Relaxed surfaces of LiCoAsO4 (Pnma)

Miller indices refer to the conventional cell with roughly a = 10.6 Å, b = 6.0 Å, c = 5.0 Å. A slab's termination, or an adsorbate's site, needn't be the most stable one. Unless it was free, the lattice is the bulk crystal's, which may come from another functional.

A (010) slab (16 As, 16 Co, 16 Li and 64 O atoms), relaxed in r2SCAN+rVV10 with the first 44 atoms held:
112
Lattice="9.7186 0 0 0 10.281 0 0 0 25.9712" pbc="T T F"
O 3.41 0.601 11.488
O 8.27 0.601 11.488
Co 2.333 2.334 11.491
Co 7.193 2.334 11.491
O 1.298 4.172 11.503
As 4.481 4.19 11.502
O 6.157 4.172 11.503
As 9.34 4.19 11.502
O 3.791 5.741 11.506
O 8.65 5.741 11.506
Co 0.009 7.475 11.502
Co 4.868 7.475 11.502
O 1.044 9.312 11.49
As 2.721 9.331 11.491
O 5.904 9.312 11.49
As 7.58 9.331 11.491
O 3.689 3.412 12.81
O 8.548 3.412 12.81
O 3.469 8.55 12.814
O 8.328 8.55 12.814
Li 4.801 0 12.986
Li 9.66 0 12.986
Li 2.371 5.14 12.986
Li 7.231 5.14 12.986
O 1.274 1.731 13.157
O 6.133 1.731 13.157
O 1.054 6.869 13.162
O 5.913 6.869 13.162
As 2.022 0.95 14.48
O 3.698 0.969 14.481
As 6.881 0.95 14.48
O 8.558 0.969 14.481
Co 4.734 2.806 14.469
Co 9.593 2.806 14.469
O 0.952 4.54 14.465
O 5.811 4.54 14.465
As 0.262 6.091 14.469
O 3.445 6.109 14.468
As 5.121 6.091 14.469
O 8.304 6.109 14.468
Co 2.409 7.947 14.48
Co 7.269 7.947 14.48
O 1.332 9.68 14.484
O 6.192 9.68 14.484
Li 0.112 0.273 7.08
Li 2.233 5.419 7.079
O 1.328 1.826 7.241
O 1.02 6.973 7.25
O 6.22 1.985 7.269
O 5.848 7.14 7.275
O 0.854 4.537 8.302
O 1.504 9.672 8.298
As 6.921 1.012 8.416
O 8.638 1.027 8.385
As 5.149 6.142 8.404
O 3.431 6.167 8.381
As 2.147 0.977 8.451
O 3.806 1.057 8.522
O 5.695 4.545 8.453
As 0.205 6.122 8.46
O 8.264 6.195 8.535
O 6.373 9.697 8.501
Co 0.017 2.763 8.674
Co 4.876 2.789 8.66
Co 2.343 7.902 8.679
Co 7.18 7.927 8.67
O 1.319 1.613 9.842
O 6.209 1.69 9.861
Li 7.175 5.107 9.896
O 1.034 6.757 9.851
O 5.853 6.784 9.861
Li 4.882 10.243 9.891
Li 9.67 0.067 10.033
Li 2.395 5.202 10.035
O 3.681 3.437 10.182
O 8.603 3.403 10.171
O 3.491 8.561 10.167
O 8.388 8.566 10.184
O 1.242 1.712 15.8
O 6.084 1.728 15.789
O 1.008 6.86 15.802
O 5.885 6.882 15.789
Li 7.246 5.082 15.946
Li 4.751 10.224 15.951
Li 9.603 0.017 16.072
O 3.741 3.545 16.118
O 8.58 3.484 16.109
Li 2.395 5.155 16.068
O 3.411 8.585 16.114
O 8.255 8.649 16.118
Co 2.44 2.363 17.3
Co 7.246 2.37 17.286
Co 4.747 7.508 17.303
Co 9.553 7.502 17.315
O 1.338 4.06 17.465
As 9.391 4.123 17.508
O 0.934 9.201 17.472
As 2.599 9.258 17.502
O 3.254 0.562 17.554
O 8.072 0.614 17.561
O 6.189 4.146 17.552
As 4.478 4.159 17.571
O 8.741 5.707 17.6
O 3.924 5.758 17.611
O 5.802 9.289 17.551
As 7.512 9.297 17.559
O 3.843 3.091 18.683
O 8.541 3.316 18.717
O 8.149 8.253 18.69
O 3.451 8.476 18.726
Li 4.6 10.091 18.839
Li 7.387 4.93 18.853

A (010) slab (24 As, 24 Co, 24 Li and 96 O atoms), relaxed in r2SCAN+rVV10 with the first 68 atoms held:
168
Lattice="9.7186 0 0 0 10.281 0 0 0 31.9268" pbc="T T F"
O 3.689 3.412 12.81
O 8.548 3.412 12.81
O 3.469 8.55 12.814
O 8.328 8.55 12.814
Li 4.801 0 12.986
Li 9.66 0 12.986
Li 2.371 5.14 12.986
Li 7.231 5.14 12.986
O 1.274 1.731 13.157
O 6.133 1.731 13.157
O 1.054 6.869 13.162
O 5.913 6.869 13.162
As 2.022 0.95 14.48
O 3.698 0.969 14.481
As 6.881 0.95 14.48
O 8.558 0.969 14.481
Co 4.734 2.806 14.469
Co 9.593 2.806 14.469
O 0.952 4.54 14.465
O 5.811 4.54 14.465
As 0.262 6.091 14.469
O 3.445 6.109 14.468
As 5.121 6.091 14.469
O 8.304 6.109 14.468
Co 2.409 7.947 14.48
Co 7.269 7.947 14.48
O 1.332 9.68 14.484
O 6.192 9.68 14.484
O 1.23 1.729 15.787
O 6.089 1.729 15.787
O 1.01 6.872 15.792
O 5.869 6.872 15.792
Li 4.772 0 15.963
Li 9.631 0 15.963
Li 2.342 5.14 15.963
Li 7.201 5.14 15.963
O 3.675 3.409 16.135
O 8.534 3.409 16.135
O 3.454 8.552 16.139
O 8.314 8.552 16.139
O 3.352 0.601 17.443
O 8.211 0.601 17.443
Co 2.275 2.334 17.447
Co 7.134 2.334 17.447
O 0.986 9.312 17.446
As 2.662 9.331 17.447
O 5.845 9.312 17.446
As 7.522 9.331 17.447
O 1.24 4.172 17.459
As 4.423 4.19 17.458
O 6.099 4.172 17.459
As 9.282 4.19 17.458
O 3.733 5.741 17.461
O 8.592 5.741 17.461
Co 4.81 7.475 17.458
Co 9.669 7.475 17.458
O 3.631 3.412 18.765
O 8.49 3.412 18.765
O 3.41 8.55 18.77
O 8.27 8.55 18.77
Li 4.743 0 18.941
Li 9.602 0 18.941
Li 2.313 5.14 18.941
Li 7.172 5.14 18.941
O 1.216 1.731 19.112
O 6.075 1.731 19.112
O 0.995 6.869 19.117
O 5.855 6.869 19.117
Li 0.117 0.289 7.074
Li 2.221 5.439 7.074
O 1.335 1.839 7.253
O 6.215 1.992 7.27
O 1.003 6.986 7.259
O 5.841 7.146 7.276
O 0.847 4.541 8.296
O 1.501 9.676 8.292
As 6.925 1.013 8.405
O 8.642 1.039 8.383
O 5.67 4.545 8.43
As 5.133 6.146 8.396
O 3.417 6.184 8.382
As 2.148 0.979 8.456
O 3.808 1.052 8.537
As 0.193 6.123 8.461
O 8.252 6.188 8.544
O 6.385 9.695 8.478
Co 0.019 2.77 8.697
Co 4.869 2.786 8.672
Co 2.331 7.912 8.708
Co 7.178 7.921 8.679
O 1.323 1.604 9.853
O 6.211 1.674 9.856
Li 7.147 5.063 9.861
O 1.021 6.75 9.858
O 5.839 6.773 9.858
Li 4.9 10.199 9.855
Li 9.689 0.048 10.019
Li 2.364 5.182 10.018
O 8.577 3.43 10.17
O 3.656 3.453 10.177
O 3.504 8.601 10.174
O 8.397 8.573 10.181
O 3.428 0.625 11.548
O 8.304 0.606 11.495
Co 2.329 2.331 11.504
Co 7.177 2.312 11.484
O 1.272 4.162 11.46
As 4.453 4.209 11.497
O 6.126 4.156 11.47
As 9.314 4.214 11.508
O 3.75 5.754 11.521
O 8.623 5.754 11.539
Co 0 7.465 11.506
Co 4.871 7.465 11.498
O 1.06 9.304 11.452
O 5.92 9.3 11.463
As 7.595 9.344 11.489
As 2.736 9.366 11.508
As 1.948 0.932 20.43
As 6.805 0.918 20.426
Co 4.686 2.805 20.415
Co 9.532 2.827 20.434
O 0.939 4.532 20.408
O 5.78 4.521 20.387
As 0.234 6.074 20.427
As 5.089 6.063 20.424
Co 7.209 7.947 20.423
Co 2.368 7.968 20.438
O 1.237 9.674 20.413
O 6.113 9.656 20.4
O 3.623 0.98 20.471
O 8.482 0.978 20.469
O 3.414 6.122 20.462
O 8.278 6.121 20.462
O 1.156 1.711 21.744
O 1.021 6.846 21.748
O 6.031 1.68 21.752
O 5.834 6.833 21.76
Li 2.359 5.114 21.921
Li 9.537 10.251 21.922
Li 4.664 0.054 22.062
O 3.678 3.487 22.061
O 8.557 3.559 22.074
Li 7.23 5.198 22.062
O 8.217 8.591 22.058
O 3.33 8.703 22.082
Co 2.334 2.376 23.229
Co 7.25 2.358 23.23
Co 4.63 7.504 23.243
Co 9.566 7.51 23.236
O 6.154 4.058 23.407
O 5.736 9.197 23.41
O 8.054 0.558 23.516
O 1.284 4.142 23.515
As 4.488 4.124 23.462
As 9.292 4.161 23.534
O 0.885 9.288 23.513
As 2.595 9.31 23.539
As 7.402 9.252 23.451
O 3.144 0.63 23.574
O 3.836 5.708 23.554
O 8.747 5.763 23.574
O 8.646 3.088 24.632
O 3.237 8.244 24.645
O 3.642 3.318 24.672
O 8.252 8.464 24.669
Li 2.489 4.929 24.815
Li 9.394 10.081 24.802
